Relaxed structures from a DFT study of Pt on Cu's site at the 1/2⟨110⟩ edge dislocation in Cu (Fm-3m)

They can include metastable forms and reference structures, such as a clean host or a free molecule. Learned potentials proposed many of the starting structures, and made any amorphous part.

The defect in the perfect supercell (Cu287Pt), relaxed in PBEsol with the first 48 atoms held:
288
Lattice="20.1574 0 0 10.0787 18.5157 0 0 0 8.7284" pbc="T T T"
Cu 5.039 6.172 0
Cu 7.559 6.172 0
Cu 10.079 6.172 0
Cu 12.598 6.172 0
Cu 8.819 2.057 0.727
Cu 16.378 8.229 0.727
Cu 18.898 8.229 0.727
Cu 21.417 8.229 0.727
Cu 18.898 14.401 0.727
Cu 7.559 4.115 1.455
Cu 10.079 4.115 1.455
Cu 17.638 10.287 1.455
Cu 20.157 10.287 1.455
Cu 8.819 0 2.182
Cu 6.299 6.172 2.182
Cu 8.819 6.172 2.182
Cu 11.339 6.172 2.182
Cu 18.898 12.344 2.182
Cu 15.118 8.229 2.91
Cu 17.638 8.229 2.91
Cu 20.157 8.229 2.91
Cu 22.677 8.229 2.91
Cu 8.819 4.115 3.637
Cu 18.898 10.287 3.637
Cu 5.039 6.172 4.364
Cu 7.559 6.172 4.364
Cu 10.079 6.172 4.364
Cu 12.598 6.172 4.364
Cu 8.819 2.057 5.092
Cu 16.378 8.229 5.092
Cu 18.898 8.229 5.092
Cu 21.417 8.229 5.092
Cu 18.898 14.401 5.092
Cu 7.559 4.115 5.819
Cu 10.079 4.115 5.819
Cu 17.638 10.287 5.819
Cu 20.157 10.287 5.819
Cu 8.819 0 6.546
Cu 6.299 6.172 6.546
Cu 8.819 6.172 6.546
Cu 11.339 6.172 6.546
Cu 18.898 12.344 6.546
Cu 15.118 8.229 7.274
Cu 17.638 8.229 7.274
Cu 20.157 8.229 7.274
Cu 22.677 8.229 7.274
Cu 8.819 4.115 8.001
Cu 18.898 10.287 8.001
Cu 0.025 0.038 0.008
Cu 2.533 0.007 0
Cu 5.046 0.002 0.002
Cu 7.561 0.001 0
Cu 10.077 0.001 0
Cu 12.592 0.002 0.002
Cu 15.105 0.006 0.001
Cu 17.615 0.04 0.009
Cu 15.117 6.174 0
Cu 22.678 6.174 -0.001
Cu 7.557 12.33 0.005
Cu 10.082 12.329 0.005
Cu 12.6 12.342 0
Cu 15.12 12.343 -0.001
Cu 17.639 12.343 -0.001
Cu 20.158 12.343 -0.001
Cu 25.196 12.342 0
Cu 1.267 2.069 0.727
Cu 3.785 2.061 0.729
Cu 6.302 2.059 0.728
Cu 11.336 2.059 0.728
Cu 13.853 2.061 0.729
Cu 16.371 2.068 0.727
Cu 18.898 2.074 0.725
Cu 6.298 8.227 0.729
Cu 8.819 8.226 0.73
Cu 11.34 8.227 0.729
Cu 13.858 8.23 0.728
Cu 23.937 8.23 0.728
Cu 11.346 14.397 0.732
Cu 13.864 14.401 0.726
Cu 16.38 14.401 0.726
Cu 21.416 14.401 0.726
Cu 23.933 14.4 0.725
Cu 26.451 14.397 0.732
Cu 8.82 14.365 0.755
Cu 2.523 4.119 1.455
Cu 5.041 4.117 1.455
Cu 12.597 4.116 1.455
Cu 15.115 4.119 1.455
Cu 17.636 4.122 1.452
Cu 20.159 4.123 1.452
Cu 7.558 10.28 1.459
Cu 10.08 10.28 1.459
Cu 12.6 10.286 1.456
Cu 15.119 10.287 1.455
Cu 22.677 10.286 1.455
Cu 25.197 10.286 1.456
Cu 10.104 16.46 1.488
Cu 12.614 16.46 1.458
Cu 15.127 16.459 1.455
Cu 17.64 16.459 1.455
Cu 20.155 16.459 1.455
Cu 22.669 16.459 1.455
Cu 25.182 16.459 1.458
Cu 27.692 16.46 1.49
Cu 1.271 0.009 2.184
Cu 3.787 0.003 2.184
Cu 6.303 0.002 2.184
Cu 11.335 0.002 2.183
Cu 13.851 0.002 2.184
Cu 16.366 0.008 2.184
Cu 18.897 0.008 2.179
Cu 3.78 6.174 2.183
Cu 13.857 6.173 2.182
Cu 16.377 6.174 2.182
Cu 18.898 6.175 2.18
Cu 21.418 6.174 2.182
Cu 8.819 12.334 2.191
Cu 11.34 12.342 2.185
Cu 13.861 12.343 2.181
Cu 16.38 12.343 2.181
Cu 21.416 12.343 2.181
Cu 23.935 12.343 2.18
Cu 26.457 12.342 2.185
Cu 2.525 2.062 2.911
Cu 5.043 2.06 2.912
Cu 7.561 2.058 2.91
Cu 10.078 2.058 2.91
Cu 12.595 2.059 2.911
Cu 15.113 2.061 2.911
Cu 17.636 2.062 2.902
Cu 20.16 2.063 2.902
Cu 5.039 8.23 2.91
Cu 7.559 8.227 2.912
Cu 10.079 8.227 2.912
Cu 12.598 8.23 2.91
Cu 10.084 14.395 2.921
Cu 12.605 14.4 2.908
Cu 15.122 14.4 2.908
Cu 17.639 14.401 2.909
Cu 20.157 14.401 2.908
Cu 22.674 14.4 2.908
Cu 25.192 14.399 2.908
Cu 27.713 14.395 2.922
Cu 3.781 4.116 3.637
Cu 6.3 4.116 3.638
Cu 11.338 4.116 3.637
Cu 13.856 4.116 3.637
Cu 16.378 4.115 3.635
Cu 18.898 4.119 3.631
Cu 21.417 4.116 3.634
Cu 6.299 10.285 3.639
Cu 8.819 10.282 3.642
Cu 11.339 10.286 3.639
Cu 13.86 10.285 3.636
Cu 16.379 10.285 3.636
Cu 21.416 10.285 3.636
Cu 23.935 10.285 3.636
Cu 11.352 16.459 3.636
Cu 13.869 16.459 3.636
Cu 16.383 16.458 3.637
Cu 18.898 16.458 3.637
Cu 21.413 16.459 3.636
Cu 23.927 16.458 3.637
Cu 26.444 16.458 3.637
Cu 28.976 16.458 3.636
Cu 0.004 0.006 4.351
Cu 2.525 0.002 4.365
Cu 5.043 0.001 4.366
Cu 7.56 0.001 4.365
Cu 10.078 0 4.365
Cu 12.595 0.001 4.366
Cu 15.112 0.001 4.365
Cu 17.633 0.006 4.352
Cu 15.118 6.171 4.363
Cu 17.637 6.174 4.362
Cu 20.158 6.174 4.362
Cu 22.677 6.171 4.363
Cu 7.557 12.338 4.371
Cu 10.081 12.338 4.371
Cu 12.604 12.34 4.363
Cu 15.122 12.342 4.363
Cu 17.639 12.343 4.364
Cu 20.157 12.343 4.363
Cu 22.674 12.341 4.362
Cu 25.192 12.339 4.362
Cu 1.26 2.059 5.088
Cu 3.781 2.058 5.093
Cu 6.301 2.058 5.093
Cu 11.337 2.058 5.092
Cu 13.856 2.058 5.092
Cu 16.377 2.059 5.089
Cu 18.897 2.067 5.082
Cu 6.298 8.227 5.092
Cu 8.819 8.226 5.093
Cu 11.339 8.227 5.092
Cu 13.859 8.227 5.091
Cu 23.936 8.227 5.091
Cu 8.819 14.393 5.094
Cu 11.351 14.393 5.089
Cu 13.865 14.399 5.089
Cu 16.382 14.4 5.09
Cu 21.414 14.4 5.09
Cu 23.93 14.398 5.089
Cu 26.445 14.392 5.089
Cu 2.52 4.115 5.818
Cu 5.04 4.115 5.819
Cu 12.598 4.114 5.819
Cu 15.117 4.115 5.818
Cu 17.637 4.121 5.814
Cu 20.158 4.121 5.815
Cu 7.557 10.278 5.821
Cu 10.08 10.278 5.822
Cu 12.601 10.282 5.819
Cu 15.12 10.285 5.818
Cu 22.675 10.284 5.818
Cu 25.194 10.282 5.819
Cu 10.103 16.456 5.783
Cu 12.614 16.457 5.815
Cu 15.126 16.458 5.818
Cu 17.64 16.458 5.819
Cu 20.155 16.458 5.819
Cu 22.669 16.457 5.818
Cu 25.181 16.456 5.815
Cu 27.691 16.456 5.785
Cu 1.266 0.004 6.54
Cu 3.784 0 6.548
Cu 6.301 0 6.547
Cu 11.336 0 6.548
Cu 13.853 0 6.548
Cu 16.371 0.004 6.541
Cu 18.898 0.036 6.518
Cu 3.779 6.171 6.546
Cu 13.858 6.171 6.546
Cu 16.377 6.174 6.545
Cu 18.898 6.175 6.544
Cu 21.418 6.174 6.545
Cu 8.819 12.327 6.548
Cu 11.346 12.333 6.546
Cu 13.864 12.34 6.545
Cu 16.381 12.343 6.546
Cu 21.415 12.342 6.545
Cu 23.932 12.34 6.544
Cu 26.449 12.332 6.546
Cu 2.521 2.059 7.274
Cu 5.04 2.058 7.274
Cu 7.559 2.058 7.274
Cu 10.078 2.058 7.274
Cu 12.597 2.058 7.274
Cu 15.116 2.059 7.273
Cu 17.635 2.072 7.268
Cu 20.16 2.071 7.269
Cu 5.038 8.227 7.274
Cu 7.558 8.225 7.275
Cu 10.079 8.225 7.275
Cu 12.599 8.227 7.274
Cu 10.101 14.361 7.264
Cu 12.611 14.395 7.272
Cu 15.124 14.399 7.271
Cu 17.64 14.4 7.273
Cu 20.156 14.401 7.273
Cu 22.671 14.399 7.271
Cu 25.184 14.394 7.273
Cu 27.692 14.363 7.265
Cu 3.78 4.115 8.001
Cu 6.299 4.116 8.001
Cu 11.338 4.115 8.001
Cu 13.858 4.115 8.001
Cu 16.376 4.121 7.999
Cu 18.898 4.124 7.997
Cu 21.419 4.121 7.999
Cu 6.298 10.28 8.003
Cu 8.819 10.277 8.004
Cu 11.34 10.28 8.003
Cu 13.859 10.286 8.001
Cu 16.379 10.286 8.001
Cu 21.417 10.286 8.001
Cu 23.937 10.286 8.001
Cu 11.386 16.458 8
Cu 13.873 16.459 8
Cu 16.384 16.458 8.001
Cu 18.898 16.458 8.001
Cu 21.412 16.459 8.001
Cu 23.922 16.458 8.001
Cu 26.41 16.459 8.001
Pt 28.976 16.458 8.001
Cu 17.637 6.176 8.727
Cu 20.158 6.176 8.727
Cu 22.676 12.343 8.727
